Relaxed structures: Pm-3m LaAlO3(110) on Cmcm YBO3(100)

3 cells of LaAlO3(110) on 1 of YBO3(100), with [1-11] along [010]; the film is strained by −0.3% and −4.7% in the plane and +1.6% along its normal. The learned potential PET-MAD placed the film on the substrate, for up to three pairs of terminations. DFT then relaxed up to 6 Å on each side of the interface, with the rest of the substrate held and the rest of the film rigid, and the same atoms of each slab alone.

The interface (21 Al, 24 B, 21 La, 135 O and 24 Y atoms), relaxed in r2SCAN+rVV10:
225
Lattice="6.5191 0 0 0 8.8158 0 0 0 56" pbc="T T F"
O 2.041 0.922 7.439
O 2.041 3.487 7.441
O 4.481 5.329 7.438
O 4.48 7.894 7.438
Y -0.001 0 7.768
Y 0.003 4.41 7.768
B 1.791 2.205 8.005
B 4.728 6.612 8.002
O 0.221 2.204 8.18
O 6.301 6.612 8.179
Y 3.259 0 9.233
Y 3.26 4.408 9.236
O 2.461 2.203 9.382
O 4.06 6.611 9.38
O 5.298 0.928 9.472
B 5.988 2.205 9.476
O 5.303 3.486 9.473
O 1.223 5.336 9.474
B 0.532 6.613 9.477
O 1.217 7.893 9.475
O 0.357 2.203 10.652
O 6.162 6.61 10.652
B 1.883 2.203 10.778
B 4.636 6.611 10.778
Y 0 0 11.398
O 2.224 0.961 11.401
O 2.225 3.446 11.399
Y 0 4.407 11.398
O 4.294 5.369 11.401
O 4.295 7.854 11.4
O 5.487 0.953 13.099
O 5.487 3.455 13.099
O 1.032 5.361 13.099
O 1.032 7.862 13.099
Y 3.26 0 13.156
Y 3.26 4.408 13.156
B 5.127 2.204 13.717
B 1.392 6.612 13.717
O 3.627 2.204 13.853
O 2.892 6.612 13.853
Y 0 0 15.083
O 2.052 0.935 15.083
B 2.76 2.204 15.083
O 5.753 2.204 15.083
O 2.052 3.472 15.083
Y 0 4.408 15.083
O 4.467 5.343 15.083
O 0.766 6.612 15.083
B 3.759 6.612 15.083
O 4.467 7.88 15.083
O 3.627 2.204 16.314
O 2.892 6.612 16.314
B 5.127 2.204 16.449
B 1.392 6.612 16.449
Y 3.26 0 17.01
Y 3.26 4.408 17.01
O 5.487 0.953 17.067
O 5.487 3.455 17.067
O 1.032 5.361 17.067
O 1.032 7.862 17.067
Y 0 0 18.81
O 2.228 0.953 18.753
O 2.228 3.455 18.753
Y 0 4.408 18.81
O 4.291 5.361 18.753
O 4.291 7.862 18.753
B 1.868 2.204 19.372
B 4.651 6.612 19.372
O 0.368 2.204 19.507
O 6.152 6.612 19.507
Y 3.26 0 20.737
O 5.312 0.935 20.737
O 2.494 2.204 20.737
B 6.02 2.204 20.737
O 5.312 3.472 20.737
Y 3.26 4.408 20.737
O 1.207 5.343 20.737
B 0.499 6.612 20.737
O 4.026 6.612 20.737
O 1.207 7.88 20.737
O 0.368 2.204 21.968
O 6.152 6.612 21.968
B 1.868 2.204 22.103
B 4.651 6.612 22.103
Y 0 0 22.664
O 2.228 0.953 22.721
O 2.228 3.455 22.721
Y 0 4.408 22.664
O 4.291 5.361 22.721
O 4.291 7.862 22.721
O 5.493 0.966 24.43
O 5.473 3.46 24.378
Y 3.251 4.399 24.431
O 1.013 5.362 24.449
O 1.034 7.852 24.412
Y 3.276 8.814 24.46
B 5.134 2.219 25.026
B 1.384 6.624 25.047
O 3.626 2.222 25.169
O 2.893 6.608 25.152
O 4.423 5.27 26.344
B 3.778 6.574 26.343
O 4.558 7.786 26.34
O 2.123 0.856 26.357
B 2.759 2.137 26.382
O 5.739 2.281 26.388
O 1.976 3.387 26.383
Y 6.489 4.432 26.412
O 0.797 6.629 26.447
Y 0.06 0.044 26.514
O 3.584 2.166 27.641
O 2.948 6.558 27.606
B 5.127 2.239 27.774
B 1.432 6.659 27.817
Y 3.111 4.35 28.086
O 5.536 1.004 28.314
Y 3.57 8.675 28.269
O 5.385 3.535 28.398
O 1.191 7.91 28.436
O 1.025 5.441 28.5
O 5.069 7.37 29.851
O 2.92 0.36 30.249
O 3.446 4.394 30.222
La 5.666 5.175 30.287
O 1.058 3.565 30.823
La 0.796 8.15 30.862
O 5.495 0.991 31.174
O 2.836 6.773 31.329
Al 4.118 8.068 31.264
La 3.3 2.269 31.433
Al 2.213 5.114 31.37
Al 6.515 2.357 31.535
O 0.709 5.749 32.237
O 5.313 7.441 32.545
O 1.145 1.601 32.603
O 5.373 3.201 32.555
O 3.361 0.11 32.755
O 2.992 4.486 32.838
Al 6.423 6.655 33.782
O 1.047 8.1 33.809
La 5.378 0.746 34.019
Al 2.139 0.771 33.968
O 3.261 2.264 34.02
Al 4.282 3.792 34.016
La 3.234 6.711 33.964
La 1.002 3.783 34.108
O 5.329 5.253 34.139
O 1.075 5.947 35.232
O 1.027 1.514 35.313
O 5.402 2.996 35.324
O 5.405 7.474 35.308
O 3.16 0.058 35.379
O 3.209 4.432 35.42
O 5.374 0.805 36.692
La 3.201 2.274 36.692
Al 6.459 2.274 36.692
O 1.028 3.743 36.692
Al 2.113 5.213 36.692
La 5.374 5.213 36.692
O 3.201 6.682 36.692
La 1.028 8.151 36.692
Al 4.286 8.151 36.692
O 3.201 0.07 38.048
O 1.026 1.54 38.047
O 5.374 3.009 38.048
O 3.199 4.478 38.047
O 1.028 5.948 38.048
O 5.372 7.417 38.047
Al 2.113 0.805 39.402
La 5.374 0.805 39.403
O 3.201 2.274 39.402
La 1.028 3.743 39.403
Al 4.286 3.743 39.402
O 5.374 5.213 39.402
La 3.201 6.682 39.403
Al 6.459 6.682 39.402
O 1.028 8.151 39.402
O 3.199 0.07 40.758
O 1.028 1.54 40.759
O 5.372 3.009 40.758
O 3.201 4.478 40.759
O 1.026 5.948 40.758
O 5.374 7.417 40.759
O 5.374 0.805 42.113
La 3.201 2.274 42.114
Al 6.459 2.274 42.113
O 1.028 3.743 42.113
Al 2.113 5.213 42.113
La 5.374 5.213 42.114
O 3.201 6.682 42.113
La 1.028 8.151 42.114
Al 4.286 8.151 42.113
O 1.055 1.52 43.426
O 3.228 4.458 43.426
O 5.401 7.397 43.426
O 3.224 0.059 43.489
O 5.397 2.998 43.489
O 1.05 5.937 43.489
Al 2.121 0.798 44.83
La 5.362 0.817 44.79
O 3.214 2.263 44.821
Al 4.294 3.737 44.83
La 1.016 3.756 44.79
O 5.387 5.201 44.821
La 3.189 6.694 44.79
Al 6.467 6.675 44.83
O 1.041 8.14 44.821
O 0.972 1.588 46.053
O 3.145 4.527 46.053
O 5.318 7.465 46.053
O 3.19 0.063 46.262
O 5.363 3.001 46.262
O 1.017 5.94 46.262
Al 0.07 2.184 47.503
Al 2.243 5.123 47.503
Al 4.416 8.062 47.503
La 3.149 2.262 47.584
La 5.322 5.201 47.584
La 0.976 8.139 47.584
O 5.226 0.91 47.747
O 0.88 3.849 47.747
O 3.054 6.787 47.747
O 1.286 1.329 48.589
O 3.459 4.267 48.589
O 5.632 7.206 48.589

The strained slab of Pm-3m LaAlO3(110) alone (21 Al, 21 La and 63 O atoms), relaxed in r2SCAN+rVV10:
105
Lattice="6.5191 0 0 0 8.8158 0 0 0 32" pbc="T T F"
O 2.939 0.229 6.771
O 3.434 4.24 6.845
O 5.611 7.271 6.753
O 0.872 3.714 7.54
O 5.508 0.996 7.614
Al 4.28 8.162 7.688
La 3.256 2.193 7.809
La 5.279 5.312 7.754
La 1.034 8.116 7.797
O 3.105 6.649 7.904
Al 2.225 5.034 7.951
Al 6.478 2.34 8.146
O 0.933 5.876 9.042
O 1.141 1.575 9.18
O 3.335 0.098 9.335
O 5.333 3.019 9.275
O 5.34 7.485 9.285
O 3.054 4.439 9.431
Al 6.451 6.681 10.538
O 1.065 8.13 10.511
Al 2.155 0.792 10.604
O 5.347 5.227 10.605
La 3.229 6.71 10.557
La 5.335 0.755 10.656
O 3.218 2.261 10.731
Al 4.27 3.747 10.657
La 1.043 3.765 10.729
O 1.01 1.515 11.947
O 1.046 5.933 11.909
O 3.184 0.048 12.007
O 5.401 3.029 11.988
O 3.223 4.466 12.041
O 5.414 7.425 11.985
O 5.377 0.803 13.337
La 3.204 2.272 13.337
Al 6.463 2.272 13.337
O 1.031 3.741 13.337
Al 2.117 5.211 13.337
La 5.377 5.211 13.337
O 3.204 6.68 13.337
La 1.031 8.149 13.337
Al 4.29 8.149 13.337
O 3.204 0.068 14.693
O 1.029 1.538 14.692
O 5.377 3.007 14.693
O 3.202 4.476 14.692
O 1.031 5.946 14.693
O 5.375 7.415 14.692
Al 2.117 0.803 16.047
La 5.377 0.803 16.048
O 3.204 2.272 16.047
La 1.031 3.742 16.048
Al 4.29 3.742 16.047
O 5.377 5.211 16.047
La 3.204 6.68 16.048
Al 6.463 6.68 16.047
O 1.031 8.149 16.047
O 3.202 0.068 17.402
O 1.031 1.538 17.404
O 5.375 3.007 17.402
O 3.204 4.476 17.404
O 1.029 5.946 17.402
O 5.377 7.415 17.404
O 5.377 0.803 18.758
La 3.204 2.272 18.759
Al 6.463 2.272 18.758
O 1.031 3.741 18.758
Al 2.117 5.211 18.758
La 5.377 5.211 18.759
O 3.204 6.68 18.758
La 1.031 8.149 18.759
Al 4.29 8.149 18.758
O 3.227 0.058 20.134
O 1.058 1.518 20.071
O 5.4 2.996 20.134
O 3.231 4.457 20.071
O 1.054 5.935 20.134
O 5.404 7.395 20.071
La 5.365 0.815 21.434
La 1.019 3.754 21.434
La 3.192 6.693 21.434
Al 2.124 0.796 21.475
O 3.218 2.261 21.466
Al 4.298 3.735 21.475
O 5.391 5.199 21.466
Al 6.471 6.673 21.475
O 1.045 8.138 21.466
O 0.975 1.586 22.698
O 3.148 4.525 22.698
O 5.322 7.463 22.698
O 3.194 0.061 22.907
O 5.367 2.999 22.907
O 1.021 5.938 22.907
Al 0.073 2.182 24.147
Al 2.246 5.121 24.147
Al 4.419 8.06 24.147
La 3.152 2.26 24.229
La 5.325 5.199 24.229
La 0.979 8.137 24.229
O 5.23 0.908 24.392
O 0.884 3.847 24.392
O 3.057 6.785 24.392
O 1.289 1.327 25.234
O 3.462 4.265 25.234
O 5.635 7.204 25.234
